Relaxed point defects in GaInO3 (Pna21)

Each is one defect in a periodic cell, named by the atoms that it adds and removes. Nearby atoms may have rearranged, and its site needn't be the most stable one. Unless it was free, the lattice is the bulk crystal's, which may come from another functional.

One interstitial In atom (Ga16In17O48, charge +3), loosely relaxed in r2SCAN:
81
Lattice="5.3675 9.0385 0 5.3675 -9.0385 0 5.3675 0 -9.8313" pbc="T T T"
In 8.881 -4.783 -9.775
Ga 11.612 -3.028 -9.821
Ga 14.328 -1.474 -9.823
In 6.095 0.23 -9.828
In 8.848 4.448 -9.812
Ga 8.82 1.604 -9.609
O 8.176 -2.827 -8.653
O 13.49 -2.824 -8.684
O 10.846 7.409 -8.722
O 10.755 -4.419 -8.571
O 10.795 -1.49 -8.647
O 8.084 -0.017 -8.623
O 10.586 1.629 -8.568
O 10.703 4.61 -8.582
O 13.411 -0.066 -8.544
O 8.014 2.943 -8.546
O 10.658 -7.446 -8.389
O 13.308 2.94 -8.362
Ga 6.303 3.075 -7.873
Ga 11.549 3.115 -7.862
Ga 8.906 -7.593 -7.838
In 9.75 0.293 -7.243
In 7.064 -1.363 -7.121
In 12.544 -1.42 -7.063
In 9.776 -3.209 -7.045
In 9.807 5.763 -7.016
O 9.028 -1.402 -6.203
O 6.289 -2.975 -6.135
O 11.609 -2.982 -6.13
O 8.972 7.397 -6.135
O 8.812 -7.589 -5.952
O 11.488 0.115 -5.959
O 6.191 3.002 -5.979
O 11.493 2.959 -5.976
O 8.938 -4.695 -5.89
O 6.324 0.13 -5.895
O 8.94 4.29 -5.877
O 8.917 1.422 -5.699
Ga 9.834 -6.056 -5.032
Ga 12.428 1.472 -4.992
In 7.172 -4.308 -4.868
In 4.551 -0.32 -4.945
Ga 7.145 1.484 -4.925
Ga 9.789 2.975 -4.889
In 7.18 4.739 -4.867
In 9.844 -0.321 -4.492
O 7.869 -6.239 -3.78
O 2.613 -0.022 -3.764
O 5.223 1.632 -3.833
O 10.668 1.629 -3.672
O 7.866 2.852 -3.714
O 5.374 -4.622 -3.641
O 5.3 4.376 -3.629
O 8.135 -2.886 -3.539
O 7.979 0.057 -3.528
O 10.862 -1.735 -3.433
O 5.374 -1.563 -3.382
O 8.136 6.026 -3.442
Ga 9.829 -3.171 -2.897
Ga 4.511 -3.142 -2.901
Ga 7.14 -1.469 -2.881
Ga 7.23 7.526 -2.906
In 3.591 1.341 -2.492
In 6.32 -5.9 -2.131
In 8.903 1.452 -2.132
In 6.211 3.201 -2.121
O 7.116 1.672 -1.154
O 4.525 -6.098 -1.141
O 7.1 -4.292 -1.067
O 9.736 -0.159 -1.05
O 1.944 1.536 -1.089
O 4.303 2.843 -1.115
O 4.535 -2.958 -0.997
O 1.868 -1.481 -1.03
O 7.198 -1.515 -0.996
O 7.105 4.684 -0.959
O 4.542 6.021 -1.024
O 4.308 0.098 -0.853
Ga 3.562 -1.509 -0.056
In 6.312 0.212 -0.049
Ga 6.281 6.024 -0.002

One interstitial In atom (Ga16In17O48, charge +1), relaxed in r2SCAN:
81
Lattice="5.3675 9.0385 0 5.3675 -9.0385 0 5.3675 0 -9.8313" pbc="T T T"
In 8.889 -4.799 -9.811
O 8.195 -2.904 -8.721
O 13.536 -2.935 -8.749
O 10.887 -1.752 -8.699
O 10.872 7.352 -8.726
O 8.069 -0.056 -8.633
O 13.334 -0.143 -8.639
O 10.701 4.586 -8.565
O 10.774 -4.632 -8.463
O 10.461 -7.808 -8.442
O 10.658 1.582 -8.364
O 7.81 2.834 -8.413
O 13.304 2.908 -8.393
Ga 5.941 2.673 -7.89
Ga 14.101 1.338 -7.824
Ga 8.924 1.392 -7.816
Ga 11.571 3.111 -7.809
In 7.452 4.67 -7.356
In 9.769 -3.193 -7.116
In 7.227 -1.236 -7.073
In 10.043 6.043 -7.089
In 12.392 -1.232 -7.043
O 9.134 -1.423 -6.29
O 8.942 7.554 -6.247
O 11.729 -3.043 -6.149
O 6.435 -2.855 -6.108
O 8.839 -7.508 -5.955
O 6.307 0.237 -5.95
O 6.181 3.035 -6.032
O 8.987 -4.635 -5.877
O 11.636 0.264 -5.892
O 8.859 1.6 -5.945
O 11.514 3.105 -5.926
O 8.951 4.528 -5.879
Ga 7.134 -7.469 -4.909
Ga 9.812 -5.986 -4.931
In 4.529 -0.219 -4.934
Ga 7.128 1.561 -4.929
Ga 9.802 3.076 -4.919
In 7.231 -4.236 -4.832
In 9.894 -0.195 -4.848
In 7.213 4.916 -4.499
O 7.951 -6.122 -3.769
O 5.279 1.692 -3.812
O 10.61 1.71 -3.761
O 7.938 2.962 -3.79
O 5.353 -4.545 -3.669
O 2.687 0.132 -3.704
O 8.064 0.159 -3.698
O 10.903 -1.627 -3.569
O 5.329 4.453 -3.599
O 8.176 -2.815 -3.523
O 5.494 -1.521 -3.513
O 8.252 6.308 -3.433
Ga 7.225 -1.331 -2.951
Ga 4.607 -3.016 -2.897
Ga 9.884 -3.032 -2.912
Ga 7.209 7.734 -2.883
In 6.29 -5.867 -2.185
In 3.627 1.304 -2.19
In 6.302 3.119 -2.154
In 9.032 1.352 -2.15
O 1.79 1.545 -1.269
O 7.197 1.531 -1.244
O 4.53 -6.134 -1.13
O 7.266 -1.474 -1.069
O 9.854 -0.257 -1.128
O 4.544 2.792 -1.141
O 7.157 -4.351 -1.047
O 4.589 -3.06 -1.026
O 1.896 -1.513 -1.025
O 4.46 -0.235 -1.039
O 7.144 4.678 -1.05
O 4.576 5.995 -1.042
Ga 6.327 -2.946 -0.172
In 0.866 0.183 -0.072
In 3.597 4.235 -0.126
Ga 3.628 -1.525 -0.005
Ga 8.992 -1.482 -0.045
In 6.175 0.286 -0.007
Ga 6.32 5.99 -0.03

One interstitial In atom (Ga16In17O48, charge +2, atomic moments summing to 0.8 μB), loosely relaxed in r2SCAN:
81
Lattice="5.3675 9.0385 0 5.3675 -9.0385 0 5.3675 0 -9.8313" pbc="T T T"
In 8.885 -4.796 -9.815
O 13.551 -2.958 -8.733
O 8.204 -2.904 -8.72
O 10.902 -1.761 -8.69
O 10.871 7.348 -8.729
O 13.336 -0.147 -8.633
O 8.06 -0.047 -8.621
O 10.688 4.58 -8.562
O 10.783 -4.631 -8.459
O 10.464 -7.805 -8.447
O 10.656 1.584 -8.367
O 7.815 2.853 -8.414
O 13.305 2.907 -8.396
Ga 5.942 2.672 -7.898
Ga 14.105 1.339 -7.827
Ga 8.924 1.401 -7.818
Ga 11.57 3.111 -7.811
In 7.44 4.663 -7.353
In 9.77 -3.195 -7.114
In 7.233 -1.233 -7.062
In 10.049 6.046 -7.094
In 12.397 -1.232 -7.037
O 9.139 -1.429 -6.284
O 11.735 -3.044 -6.153
O 8.944 7.547 -6.244
O 6.44 -2.86 -6.115
O 8.838 -7.514 -5.959
O 6.183 3.037 -6.046
O 8.99 -4.636 -5.876
O 6.304 0.235 -5.944
O 11.637 0.259 -5.887
O 8.855 1.6 -5.948
O 11.51 3.105 -5.929
O 8.947 4.529 -5.897
Ga 7.134 -7.472 -4.91
Ga 9.811 -5.989 -4.935
In 4.528 -0.222 -4.932
Ga 7.126 1.561 -4.93
Ga 9.799 3.076 -4.926
In 7.23 -4.238 -4.835
In 9.892 -0.193 -4.845
In 7.212 4.918 -4.506
O 7.945 -6.124 -3.773
O 5.279 1.699 -3.817
O 10.602 1.711 -3.762
O 7.935 2.971 -3.803
O 5.35 -4.544 -3.674
O 2.695 0.128 -3.699
O 8.066 0.158 -3.695
O 10.902 -1.623 -3.563
O 5.338 4.461 -3.601
O 8.17 -2.821 -3.515
O 5.492 -1.519 -3.503
O 8.247 6.3 -3.43
Ga 4.604 -3.017 -2.896
Ga 9.882 -3.029 -2.914
Ga 7.225 -1.331 -2.945
Ga 7.21 7.733 -2.88
In 6.287 -5.867 -2.188
In 3.625 1.304 -2.185
In 6.301 3.12 -2.16
In 9.033 1.351 -2.147
O 1.786 1.546 -1.271
O 7.19 1.525 -1.259
O 4.541 2.799 -1.152
O 4.524 -6.124 -1.138
O 7.272 -1.48 -1.06
O 9.852 -0.253 -1.12
O 7.153 -4.356 -1.036
O 4.589 -3.058 -1.025
O 1.9 -1.512 -1.023
O 4.461 -0.228 -1.022
O 7.137 4.675 -1.042
O 4.573 6.001 -1.042
Ga 6.324 -2.946 -0.175
In 0.868 0.182 -0.075
In 3.602 4.243 -0.139
Ga 3.628 -1.523 -0.002
Ga 8.994 -1.482 -0.042
In 6.182 0.288 -0.004
Ga 6.318 5.993 -0.034

O in place of one Ga atom (Ga15In16O49, charge +1), loosely relaxed in r2SCAN:
80
Lattice="5.3675 9.0385 0 5.3675 -9.0385 0 5.3675 0 -9.8313" pbc="T T T"
In 8.896 -4.785 -9.804
Ga 9.047 -1.528 -9.828
In 8.889 4.318 -9.775
In 6.219 0.159 -9.705
In 11.564 0.36 -9.742
Ga 11.677 -3.205 -9.627
O 10.918 -1.66 -8.759
O 8.268 -2.906 -8.686
O 11.041 7.381 -8.653
O 8.116 -0.097 -8.568
O 10.744 4.621 -8.586
O 10.698 -4.517 -8.521
O 13.337 -3.12 -8.537
O 13.24 0.101 -8.504
O 7.902 2.842 -8.503
O 10.606 -7.511 -8.393
O 10.622 1.688 -8.394
O 13.337 2.989 -8.358
Ga 8.858 -7.581 -7.793
Ga 8.898 1.434 -7.848
Ga 6.211 3.019 -7.839
Ga 11.594 3.15 -7.813
In 12.525 -1.356 -7.163
In 9.802 5.927 -7.163
In 7.15 -1.365 -7.069
In 9.787 -3.21 -7.038
O 8.968 7.512 -6.189
O 6.249 -2.953 -6.109
O 11.588 -2.857 -6.065
O 8.958 -1.583 -6.104
O 8.857 1.521 -5.979
O 6.18 3.032 -5.968
O 8.995 4.381 -5.951
O 8.876 -7.519 -5.915
O 8.961 -4.698 -5.863
O 6.3 0.147 -5.89
O 11.7 0.172 -5.919
O 11.553 3.034 -5.939
Ga 7.125 1.535 -4.996
Ga 9.822 3.046 -4.985
Ga 9.829 -6.026 -4.925
In 7.176 -4.29 -4.88
In 4.518 -0.252 -4.897
In 9.945 -0.235 -4.94
Ga 12.514 1.5 -4.932
In 7.25 4.818 -4.926
O 8.099 0.123 -3.754
O 5.236 1.668 -3.769
O 10.561 1.675 -3.807
O 7.905 2.894 -3.813
O 7.882 -6.196 -3.737
O 2.715 0.047 -3.665
O 5.409 4.453 -3.716
O 5.363 -4.599 -3.63
O 8.161 -2.939 -3.49
O 8.177 6.129 -3.473
O 5.474 -1.572 -3.437
O 10.813 -1.542 -3.412
Ga 7.252 -1.391 -3.197
Ga 9.919 -3.114 -2.969
Ga 4.547 -3.098 -2.874
Ga 7.22 7.614 -2.897
In 8.885 1.531 -2.342
In 6.2 3.198 -2.175
In 6.304 -5.887 -2.147
In 3.563 1.3 -2.144
O 1.614 1.362 -1.335
O 7.112 1.572 -1.291
O 4.492 -6.173 -1.15
O 7.53 -1.281 -1.193
O 9.623 -0.317 -1.196
O 4.369 2.944 -1.232
O 4.696 5.809 -1.121
O 7.126 -4.336 -1.021
O 4.624 -3.063 -0.998
O 1.92 -1.517 -1.018
O 4.494 -0.168 -0.986
O 7.14 4.653 -1.004
O 8.827 -1.275 -0.646
Ga 6.312 6.018 -0.02

O in place of one Ga atom (Ga15In16O49, charge -1), loosely relaxed in r2SCAN:
80
Lattice="5.3675 9.0385 0 5.3675 -9.0385 0 5.3675 0 -9.8313" pbc="T T T"
In 8.951 -4.774 -9.804
Ga 11.792 -2.992 -9.777
Ga 9.05 -1.514 -9.813
In 11.618 0.292 -9.792
In 8.885 4.348 -9.782
Ga 11.727 6.011 -9.826
In 6.2 0.158 -9.683
O 8.243 -2.905 -8.702
O 10.831 -1.671 -8.686
O 10.724 -4.497 -8.557
O 13.368 -3.085 -8.566
O 10.747 4.601 -8.602
O 11.06 7.371 -8.631
O 8.097 -0.09 -8.547
O 13.222 0.116 -8.452
O 7.932 2.864 -8.463
O 10.609 -7.474 -8.382
O 10.635 1.661 -8.418
O 13.354 3.005 -8.351
Ga 8.861 -7.578 -7.787
Ga 8.915 1.427 -7.847
Ga 6.222 3.065 -7.849
Ga 11.599 3.128 -7.832
In 12.516 -1.357 -7.152
In 9.789 5.928 -7.194
In 9.821 -3.202 -7.088
In 7.144 -1.377 -7.047
O 6.255 -3.014 -6.17
O 8.978 7.515 -6.189
O 11.609 -2.889 -6.092
O 8.969 -1.588 -6.129
O 8.851 1.495 -5.966
O 6.181 3.027 -5.967
O 8.867 -7.514 -5.902
O 8.976 -4.676 -5.86
O 11.684 0.146 -5.877
O 6.289 0.161 -5.908
O 11.545 3.022 -5.949
O 8.998 4.38 -5.948
Ga 7.117 1.512 -4.964
Ga 9.817 3.038 -4.975
Ga 9.833 -6.018 -4.927
In 7.184 -4.271 -4.873
In 4.518 -0.252 -4.884
In 9.908 -0.26 -4.908
Ga 12.495 1.497 -4.926
In 7.235 4.804 -4.933
O 5.237 1.669 -3.774
O 10.563 1.663 -3.808
O 7.92 2.874 -3.817
O 7.865 -6.194 -3.743
O 8.056 0.049 -3.686
O 5.403 4.455 -3.704
O 5.357 -4.604 -3.64
O 2.714 0.052 -3.641
O 8.145 -2.925 -3.484
O 5.455 -1.622 -3.527
O 10.837 -1.562 -3.457
O 8.152 6.114 -3.481
Ga 9.903 -3.089 -2.976
Ga 4.524 -3.1 -2.893
Ga 7.189 -1.431 -2.931
Ga 7.215 7.611 -2.895
In 8.905 1.455 -2.316
In 6.302 -5.885 -2.143
In 3.554 1.326 -2.12
In 6.224 3.221 -2.149
O 1.641 1.412 -1.264
O 7.126 1.591 -1.291
O 4.368 2.994 -1.257
O 4.472 -6.155 -1.206
O 7.043 -1.419 -1.08
O 9.722 -0.222 -1.074
O 4.765 5.877 -1.133
O 7.128 -4.345 -1.033
O 4.601 -3.04 -1.024
O 1.918 -1.501 -1.02
O 9.088 -1.407 -1.041
O 4.452 -0.133 -0.96
O 7.181 4.651 -0.986

O in place of one Ga atom (Ga15In16O49, charge -3), relaxed in r2SCAN:
80
Lattice="5.3675 9.0385 0 5.3675 -9.0385 0 5.3675 0 -9.8313" pbc="T T T"
Ga 11.773 -2.976 -9.776
Ga 9.014 -1.549 -9.782
In 6.091 0.107 -9.805
In 11.59 0.266 -9.827
In 8.855 4.317 -9.769
Ga 11.692 5.951 -9.828
In 8.994 -4.795 -9.742
O 11.019 7.34 -8.674
O 13.384 -3.086 -8.571
O 8.225 -2.9 -8.639
O 10.785 -1.703 -8.594
O 8.027 -0.088 -8.565
O 10.721 -4.525 -8.501
O 13.231 0.102 -8.488
O 10.746 4.559 -8.542
O 10.592 -7.503 -8.413
O 10.645 1.594 -8.373
O 7.929 2.859 -8.412
O 13.348 2.969 -8.334
Ga 8.899 1.391 -7.858
Ga 8.86 -7.608 -7.767
Ga 6.211 3.022 -7.819
Ga 11.594 3.085 -7.811
In 9.762 5.93 -7.19
In 7.13 -1.361 -7.066
In 12.51 -1.343 -7.147
In 9.84 -3.167 -7.044
O 6.229 -2.974 -6.161
O 9.002 7.576 -6.223
O 11.683 -2.945 -6.142
O 8.955 -1.552 -6.099
O 6.275 0.202 -5.961
O 8.857 1.512 -5.978
O 8.86 -7.503 -5.893
O 8.96 -4.661 -5.866
O 11.674 0.161 -5.881
O 6.161 3.017 -5.94
O 11.551 3.051 -5.937
O 8.981 4.421 -5.915
Ga 9.801 3.061 -4.977
Ga 9.824 -5.975 -4.872
In 7.19 -4.21 -4.851
In 4.563 -0.259 -4.858
In 9.907 -0.237 -4.852
Ga 7.118 1.515 -4.948
Ga 12.49 1.518 -4.929
In 7.212 4.813 -4.846
O 5.213 1.66 -3.763
O 10.597 1.71 -3.837
O 7.952 2.911 -3.835
O 7.895 -6.182 -3.741
O 10.982 -1.696 -3.669
O 2.713 0.045 -3.658
O 7.998 0.144 -3.739
O 5.358 4.476 -3.669
O 5.385 -4.571 -3.622
O 8.128 -2.922 -3.454
O 5.543 -1.581 -3.502
O 8.239 6.131 -3.472
Ga 7.247 7.592 -2.901
Ga 4.609 -3.042 -2.846
Ga 9.861 -2.896 -2.79
Ga 7.323 -1.366 -2.762
In 8.844 1.526 -2.297
In 6.296 -5.901 -2.155
In 3.551 1.283 -2.137
In 6.099 3.348 -2.023
O 9.184 -1.265 -1.717
O 10.059 -0.09 -1.626
O 7.045 1.635 -1.306
O 4.485 -6.139 -1.19
O 1.669 1.438 -1.245
O 4.347 2.818 -1.09
O 4.867 5.474 -1.13
O 7.092 -4.377 -1
O 4.559 -3.068 -0.976
O 1.892 -1.553 -1.031
O 6.795 -1.485 -1.02
O 4.374 -0.161 -0.918
O 7.281 4.637 -0.94

O in place of one Ga atom (Ga15In16O49, charge -2, atomic moments summing to 0.9 μB), loosely relaxed in r2SCAN:
80
Lattice="5.3675 9.0385 0 5.3675 -9.0385 0 5.3675 0 -9.8313" pbc="T T T"
In 8.987 -4.766 -9.751
Ga 11.8 -2.971 -9.79
Ga 9.04 -1.543 -9.789
In 11.618 0.272 -9.823
In 8.862 4.328 -9.786
In 6.186 0.142 -9.715
O 11.041 7.345 -8.663
O 13.373 -3.094 -8.567
O 8.251 -2.898 -8.65
O 10.818 -1.696 -8.625
O 10.749 4.57 -8.583
O 10.738 -4.507 -8.517
O 8.075 -0.097 -8.548
O 13.223 0.109 -8.467
O 10.607 -7.481 -8.397
O 10.653 1.619 -8.397
O 7.937 2.849 -8.442
O 13.355 2.987 -8.347
Ga 8.921 1.403 -7.854
Ga 8.864 -7.593 -7.79
Ga 6.228 3.042 -7.836
Ga 11.6 3.105 -7.826
In 12.512 -1.353 -7.15
In 9.779 5.927 -7.211
In 9.846 -3.181 -7.059
In 7.15 -1.393 -7.065
O 6.239 -3.001 -6.167
O 8.99 7.535 -6.217
O 11.64 -2.895 -6.069
O 8.963 -1.578 -6.096
O 8.856 1.493 -5.974
O 6.174 3.015 -5.959
O 9.003 4.393 -5.952
O 8.861 -7.518 -5.91
O 8.97 -4.667 -5.855
O 11.672 0.138 -5.863
O 6.289 0.164 -5.949
O 11.553 3.029 -5.947
Ga 7.109 1.499 -4.959
Ga 9.815 3.044 -4.989
Ga 9.825 -6.019 -4.915
In 7.187 -4.236 -4.859
In 4.545 -0.273 -4.885
In 9.896 -0.246 -4.868
Ga 12.496 1.502 -4.94
In 7.24 4.786 -4.907
O 7.94 2.905 -3.86
O 7.885 -6.197 -3.753
O 5.226 1.64 -3.789
O 10.571 1.686 -3.816
O 2.712 0.026 -3.664
O 8.018 0.111 -3.697
O 5.383 4.434 -3.708
O 5.377 -4.589 -3.639
O 8.146 -2.896 -3.464
O 5.497 -1.613 -3.518
O 10.856 -1.598 -3.467
O 8.188 6.107 -3.478
Ga 4.564 -3.082 -2.865
Ga 9.888 -3.085 -2.924
Ga 7.229 7.585 -2.899
Ga 7.239 -1.384 -2.837
In 8.833 1.593 -2.338
In 6.31 -5.907 -2.153
In 3.556 1.263 -2.143
In 6.116 3.327 -2.036
O 9.189 -1.144 -1.379
O 1.658 1.402 -1.276
O 7.049 1.639 -1.312
O 4.484 -6.095 -1.209
O 9.789 0.043 -1.184
O 4.32 2.863 -1.168
O 4.816 5.564 -1.169
O 7.106 -4.365 -1.027
O 4.586 -3.047 -0.996
O 1.897 -1.53 -1.026
O 6.93 -1.459 -1.043
O 7.26 4.656 -0.959
O 4.417 -0.164 -0.932
Ga 6.304 5.978 -0.036

O in place of one In atom (Ga16In15O49, charge +1), loosely relaxed in r2SCAN:
80
Lattice="5.3675 9.0385 0 5.3675 -9.0385 0 5.3675 0 -9.8313" pbc="T T T"
In 8.938 -4.772 -9.796
In 8.884 4.329 -9.753
In 11.528 0.199 -9.69
O 8.163 -2.887 -8.774
O 10.843 7.445 -8.778
O 13.543 -2.835 -8.724
O 10.85 -1.674 -8.688
O 10.753 -4.458 -8.575
O 8.046 -0.078 -8.626
O 13.372 -0.037 -8.6
O 10.704 4.577 -8.609
O 13.302 2.888 -8.482
O 10.661 -7.43 -8.407
O 10.63 1.627 -8.415
O 7.987 2.933 -8.396
Ga 8.915 -7.611 -7.838
Ga 8.893 1.398 -7.836
Ga 6.24 3.096 -7.799
Ga 11.596 3.108 -7.82
In 7.116 -1.35 -7.134
In 12.492 -1.381 -7.053
In 9.768 5.812 -7.05
In 9.851 -3.209 -7.039
O 6.299 -3.024 -6.277
O 9.01 7.521 -6.258
O 8.945 -1.599 -6.172
O 11.712 -3.048 -6.146
O 8.823 -7.554 -5.978
O 8.939 -4.743 -5.975
O 8.868 1.424 -5.977
O 11.533 3.017 -5.956
O 6.329 0.129 -5.925
O 11.632 0.133 -5.933
O 6.169 2.982 -5.929
O 8.934 4.348 -5.884
Ga 12.482 1.477 -4.963
Ga 9.78 2.978 -4.965
Ga 9.815 -6.012 -4.899
In 7.209 -4.253 -4.918
In 4.534 -0.272 -4.943
In 9.871 -0.289 -4.894
Ga 7.109 1.48 -4.924
In 7.163 4.67 -4.741
O 5.181 1.531 -3.854
O 8.075 2.779 -3.867
O 7.955 -6.206 -3.781
O 10.66 1.635 -3.802
O 5.408 -4.596 -3.67
O 2.66 0.022 -3.707
O 5.273 4.405 -3.725
O 8.03 0.068 -3.608
O 8.12 -2.935 -3.482
O 5.453 -1.622 -3.511
O 10.795 -1.63 -3.483
O 8.15 6.09 -3.469
Ga 7.178 7.58 -2.966
Ga 9.877 -3.162 -2.944
Ga 4.53 -3.121 -2.933
Ga 7.184 -1.445 -2.915
In 3.695 1.284 -2.312
In 8.942 1.482 -2.297
In 6.339 -5.879 -2.211
O 6.152 3.014 -1.601
O 4.495 -6.081 -1.238
O 1.984 1.662 -1.196
O 6.887 1.91 -1.205
O 1.869 -1.482 -1.077
O 4.849 2.863 -1.146
O 7.171 -4.357 -1.007
O 4.586 -3.034 -1.041
O 7.23 -1.421 -1.026
O 4.477 -0.147 -1.007
O 9.741 -0.023 -1.009
O 7.109 4.679 -0.978
O 4.542 6.001 -1.044
Ga 3.596 -1.503 -0.06
In 0.856 0.33 -0.053
Ga 6.313 -3.022 -0.007
Ga 8.994 -1.44 -0.031
Ga 6.262 6.059 -0.019

O in place of one In atom (Ga16In15O49, charge -1), loosely relaxed in r2SCAN:
80
Lattice="5.3675 9.0385 0 5.3675 -9.0385 0 5.3675 0 -9.8313" pbc="T T T"
In 8.876 -4.723 -9.823
Ga 11.712 -3.051 -9.824
In 8.932 4.254 -9.82
In 11.532 0.175 -9.694
O 10.842 7.408 -8.815
O 13.569 -2.879 -8.742
O 10.747 -4.46 -8.593
O 8.273 -2.778 -8.632
O 10.951 -1.677 -8.648
O 13.412 -0.063 -8.581
O 8.017 -0.034 -8.617
O 10.709 4.557 -8.605
O 13.297 2.885 -8.501
O 10.654 -7.418 -8.42
O 10.64 1.58 -8.363
O 7.979 2.931 -8.405
Ga 8.907 -7.601 -7.853
Ga 8.888 1.409 -7.824
Ga 6.237 3.105 -7.812
Ga 11.592 3.089 -7.844
In 7.173 -1.367 -7.139
In 9.783 5.799 -7.089
In 9.856 -3.188 -7.044
In 12.501 -1.383 -7.048
O 6.287 -2.988 -6.244
O 9.013 7.486 -6.245
O 11.715 -3.052 -6.133
O 8.983 -1.566 -6.123
O 8.812 -7.564 -6
O 8.924 -4.746 -6.014
O 6.337 0.13 -5.961
O 8.852 1.437 -5.966
O 11.522 3.028 -5.968
O 11.639 0.132 -5.913
O 6.169 2.992 -5.945
O 8.931 4.354 -5.887
In 4.542 -0.268 -4.968
Ga 12.483 1.49 -4.959
Ga 9.759 2.971 -4.957
Ga 9.808 -5.983 -4.888
In 7.202 -4.259 -4.926
Ga 7.075 1.487 -4.916
In 9.883 -0.257 -4.842
In 7.172 4.682 -4.722
O 5.202 1.532 -3.903
O 8.07 2.798 -3.87
O 7.959 -6.178 -3.813
O 10.665 1.646 -3.802
O 5.264 4.415 -3.756
O 5.413 -4.574 -3.659
O 2.685 0.039 -3.716
O 8.03 0.077 -3.615
O 8.129 -2.928 -3.499
O 5.464 -1.603 -3.508
O 10.823 -1.631 -3.468
O 8.192 6.145 -3.524
Ga 9.887 -3.166 -2.963
Ga 4.538 -3.101 -2.906
Ga 7.195 -1.439 -2.911
Ga 7.207 7.598 -2.949
In 3.734 1.268 -2.296
In 6.301 -5.895 -2.213
In 8.782 1.516 -2.208
O 1.944 1.634 -1.255
O 6.769 1.58 -1.321
O 6.085 2.917 -1.298
O 4.458 -6.071 -1.234
O 1.869 -1.358 -1.078
O 4.669 2.725 -1.087
O 7.278 4.966 -1.056
O 4.524 5.986 -1.082
O 7.173 -4.397 -1.013
O 4.64 -3.004 -1.026
O 7.26 -1.466 -1.031
O 4.46 -0.2 -0.993
O 9.714 -0.015 -1.019
Ga 3.559 -1.505 -0.062
In 0.837 0.346 -0.067
Ga 6.25 6.06 -0.108
Ga 9.003 -1.45 -0.03

O in place of one In atom (Ga16In15O49, charge -3), loosely relaxed in r2SCAN:
80
Lattice="5.3675 9.0385 0 5.3675 -9.0385 0 5.3675 0 -9.8313" pbc="T T T"
In 11.578 0.247 -9.813
In 8.842 4.339 -9.8
O 8.205 -2.759 -8.679
O 13.555 -2.814 -8.689
O 10.866 -1.612 -8.704
O 10.867 7.469 -8.734
O 10.648 -4.437 -8.624
O 13.389 -0.051 -8.556
O 7.999 -0.003 -8.599
O 10.683 4.584 -8.588
O 10.635 -7.402 -8.453
O 10.586 1.637 -8.461
O 7.956 2.975 -8.403
O 13.369 3.024 -8.312
Ga 8.894 -7.583 -7.863
Ga 11.582 3.1 -7.889
Ga 6.195 3.153 -7.88
Ga 8.871 1.446 -7.832
In 9.814 -3.19 -7.068
In 7.152 -1.351 -7.134
In 12.5 -1.379 -7.084
In 9.794 5.826 -7.075
O 11.74 -3.101 -6.278
O 6.303 -2.997 -6.22
O 9.005 7.498 -6.21
O 8.988 -1.561 -6.146
O 8.809 -7.574 -6.005
O 8.916 -4.737 -6.034
O 8.862 1.408 -5.985
O 6.191 2.96 -6.031
O 11.495 2.986 -6.007
O 6.311 0.09 -5.913
O 11.651 0.067 -5.866
O 8.972 4.346 -5.891
Ga 9.841 -6.009 -5.014
Ga 7.097 1.47 -4.954
Ga 9.789 2.928 -4.977
In 7.212 -4.292 -4.921
In 4.507 -0.285 -4.875
Ga 12.482 1.45 -4.92
In 7.213 4.713 -4.784
In 9.927 -0.382 -4.745
O 5.196 1.553 -3.98
O 5.343 4.395 -3.972
O 7.9 -6.167 -3.877
O 8.09 2.774 -3.921
O 10.686 1.614 -3.819
O 5.4 -4.587 -3.672
O 8.095 0.014 -3.628
O 2.709 0.092 -3.638
O 5.536 -1.635 -3.493
O 8.214 6.18 -3.545
O 8.183 -3.041 -3.439
O 10.829 -1.815 -3.426
Ga 4.552 -3.102 -2.92
Ga 7.288 -1.513 -2.908
Ga 7.184 7.622 -2.939
Ga 9.877 -3.611 -2.72
In 6.344 -5.887 -2.215
In 8.697 1.539 -2.186
In 3.948 1.615 -2.192
O 6.503 1.493 -1.815
O 4.169 3.632 -1.732
O 4.466 -6.018 -1.316
O 1.99 1.673 -1.228
O 1.856 -1.354 -1.056
O 7.093 4.894 -1.074
O 7.022 -4.312 -0.965
O 4.523 -2.94 -1.049
O 7.245 -1.45 -1.025
O 4.408 -0.061 -0.973
O 9.713 0.025 -1
O 4.518 6.161 -0.971
O 7.248 2.029 -0.553
In 3.378 -4.765 -0.086
Ga 3.557 -1.424 -0.052
In 0.846 0.372 -0.101
Ga 6.256 6.109 -0.063
Ga 6.215 -2.992 -0.006
Ga 8.993 -1.416 -0.024
